Relaxed crystal structures

AgZnGaTe3 (Cm), relaxed in r2SCAN+rVV10:
{"group": "Cm", "cell": {"a": 14.475, "b": 4.325, "c": 6.264, "beta": 115.54}, "sites": [["Ag", "2a", 0, 0, 0], ["Zn", "2a", 0.3327, 0, 0.3272], ["Ga", "2a", 0.6645, 0, 0.6748], ["Te", "2a", 0.1719, 0, 0.4286], ["Te", "2a", 0.4971, 0, 0.7254], ["Te", "2a", 0.8269, 0, 0.0819]]}

AgZnGaTe3 (C2221), relaxed in r2SCAN+rVV10:
{"group": "C222_1", "cell": {"a": 6.283, "b": 18.167, "c": 6.186}, "sites": [["Ag", "4b", 0, 0.0873, 0.25], ["Zn", "4b", 0, 0.7464, 0.25], ["Ga", "4b", 0, 0.4172, 0.25], ["Te", "4a", 0.7393, 0, 0], ["Te", "8c", 0.2565, 0.8305, 0.0161]]}
